Relaxed structures from a DFT study of O on N's site next to a vacancy of B in BN (F-43m)

They can include metastable forms, forms that only their symmetry keeps from distorting, and reference structures, such as a clean host or a free molecule. Many lattices were held, and may come from another functional. Learned potentials proposed many of the starting structures, and made any amorphous part.

A supercell with the defect (107 B, 107 N and 1 O atoms, charge -2), relaxed in r2SCAN:
215
Lattice="0 10.8294 0 -10.8294 0 0 0 0 10.8294" pbc="T T T"
B -5.415 1.804 0.008
B -1.808 1.808 -0.001
B -10.827 3.614 0.001
B -3.61 3.61 0.001
B -9.023 5.43 0.001
B -1.804 5.416 0.008
B -10.788 7.25 0.039
B -5.43 9.023 0.001
B -7.249 10.788 0.04
B -3.613 10.828 0.001
N -9.926 0.892 0.886
N -6.295 0.925 0.907
N -2.706 0.903 0.902
N -8.123 2.705 0.901
N -4.507 2.712 0.903
N -0.903 2.706 0.902
N -9.929 4.51 0.904
N -6.317 4.511 0.901
N -2.712 4.507 0.903
N -8.128 6.319 0.897
N -4.511 6.317 0.901
N -0.925 6.295 0.906
N -6.319 8.128 0.897
N -2.705 8.123 0.901
N -4.509 9.929 0.904
N -0.892 9.926 0.886
N -10.002 8.052 0.972
N -8.052 10.002 0.972
B -5.418 0.003 1.809
B -10.823 1.795 1.798
B -7.216 1.801 1.808
B -3.609 1.805 1.806
B -9.025 3.61 1.802
B -5.417 3.613 1.804
B -1.805 3.609 1.806
B -7.232 5.429 1.792
B -3.613 5.417 1.804
B -0.003 5.419 1.809
B -5.429 7.232 1.792
B -1.8 7.216 1.808
B -9.057 7.257 1.767
B -10.788 8.985 1.775
B -3.61 9.025 1.802
B -7.256 9.057 1.767
B -8.984 10.789 1.775
B -1.795 10.823 1.797
N -8.118 0.925 2.729
N -4.505 0.908 2.712
N -0.899 0.899 2.703
N -9.927 2.704 2.706
N -6.313 2.714 2.711
N -2.706 2.706 2.709
N -8.123 4.511 2.707
N -4.513 4.513 2.708
N -0.908 4.505 2.712
N -9.934 6.295 2.729
N -6.321 6.321 2.704
N -2.714 6.313 2.711
N -8.128 8.128 2.706
N -4.511 8.123 2.707
N -0.925 8.118 2.729
N -9.921 9.922 2.707
N -6.295 9.934 2.729
N -2.704 9.927 2.706
B -7.215 0.003 3.606
B -3.607 0 3.608
B -9.016 1.804 3.609
B -5.414 1.806 3.61
B -1.801 1.801 3.607
B -7.22 3.613 3.607
B -3.61 3.61 3.609
B 0.001 3.607 3.608
B -9.032 5.416 3.608
B -5.42 5.42 3.604
B -1.806 5.414 3.61
B -7.232 7.232 3.595
B -3.613 7.221 3.607
B -0.003 7.216 3.605
B -9.023 9.023 3.594
B -5.416 9.032 3.608
B -1.804 9.016 3.609
B -10.816 10.817 3.596
N -9.926 0.903 4.512
N -6.312 0.908 4.519
N -2.705 0.903 4.513
N -8.121 2.712 4.517
N -4.51 2.708 4.514
N -0.903 2.705 4.513
N -9.928 4.506 4.519
N -6.316 4.513 4.511
N -2.708 4.51 4.514
N -8.123 6.317 4.513
N -4.513 6.316 4.511
N -0.908 6.312 4.519
N -9.929 8.12 4.515
N -6.317 8.123 4.513
N -2.712 8.121 4.517
N -8.12 9.929 4.515
N -4.506 9.928 4.519
N -0.903 9.926 4.512
B -5.416 0 5.417
B -10.827 1.803 5.411
B -7.218 1.805 5.415
B -3.609 1.804 5.415
B -9.023 3.61 5.414
B -5.415 3.61 5.414
B -1.804 3.609 5.415
B -7.22 5.417 5.411
B -3.61 5.415 5.414
B 0.001 5.416 5.417
B -9.025 7.223 5.414
B -5.417 7.221 5.411
B -1.805 7.219 5.415
B -10.827 9.023 5.41
B -7.222 9.025 5.414
B -3.61 9.023 5.414
B -9.023 10.828 5.41
B -1.802 10.827 5.411
N -8.122 0.903 6.318
N -4.512 0.902 6.32
N -0.904 0.904 6.315
N -9.928 2.708 6.316
N -6.315 2.706 6.318
N -2.707 2.707 6.317
N -8.121 4.507 6.312
N -4.51 4.51 6.316
N -0.903 4.511 6.32
N -9.927 6.319 6.32
N -6.313 6.313 6.31
N -2.706 6.315 6.318
N -8.123 8.123 6.319
N -4.507 8.121 6.312
N -0.903 8.122 6.318
N -9.929 9.929 6.314
N -6.319 9.927 6.32
N -2.708 9.928 6.316
B -0.001 0.001 7.214
B -9.025 1.808 7.216
B -5.417 1.801 7.223
B -1.805 1.805 7.219
B -10.827 3.613 7.222
B -7.218 3.609 7.219
B -3.609 3.609 7.22
B -9.016 5.416 7.22
B -5.414 5.414 7.218
B -1.801 5.417 7.223
B -10.823 7.227 7.229
B -7.216 7.216 7.223
B -3.609 7.219 7.219
B -9.026 9.026 7.228
B -5.415 9.016 7.22
B -1.808 9.025 7.216
B -7.226 10.823 7.229
B -3.613 10.827 7.222
N -9.929 0.913 8.112
N -6.321 0.899 8.125
N -2.709 0.904 8.12
N -8.122 2.706 8.121
N -4.512 2.705 8.122
N -0.904 2.709 8.12
N -9.926 4.512 8.121
N -6.312 4.505 8.117
N -2.705 4.511 8.122
N -8.118 6.295 8.099
N -4.505 6.312 8.117
N -0.899 6.321 8.125
N -9.926 8.138 8.132
N -6.295 8.118 8.099
N -2.706 8.122 8.121
N -8.138 9.926 8.132
N -4.512 9.926 8.122
N -0.913 9.929 8.112
B -9.028 0.004 9.02
B -1.81 0.001 9.023
B -7.226 1.795 9.031
B -3.613 1.803 9.027
B -0.001 1.811 9.023
B -9.023 3.614 9.026
B -5.416 3.607 9.025
B -1.802 3.613 9.027
B -10.816 5.428 9.037
B -7.215 5.419 9.021
B -3.607 5.416 9.025
B -5.418 7.215 9.021
B -1.795 7.227 9.031
B -3.613 9.023 9.026
B -0.004 9.028 9.02
B -5.428 10.816 9.037
B -8.984 7.249 9.065
B -7.249 8.985 9.065
O -10.021 10.021 9.832
N -8.138 0.892 9.928
N -4.512 0.903 9.927
N -0.913 0.913 9.924
N -9.929 2.71 9.924
N -6.319 2.704 9.926
N -2.708 2.708 9.926
N -8.12 4.51 9.924
N -4.506 4.506 9.925
N -0.903 4.512 9.927
N -9.921 6.317 9.932
N -6.295 6.295 9.92
N -2.704 6.319 9.926
N -8.052 8.052 9.851
N -4.509 8.12 9.925
N -0.892 8.138 9.927
N -6.317 9.921 9.932
N -2.71 9.929 9.924
B -0.004 0.004 10.825
B -9.026 1.796 10.828
B -7.222 3.61 10.828
B -5.416 5.416 10.821
B -3.61 7.223 10.828
B -7.257 7.257 10.796
B -1.795 9.026 10.828
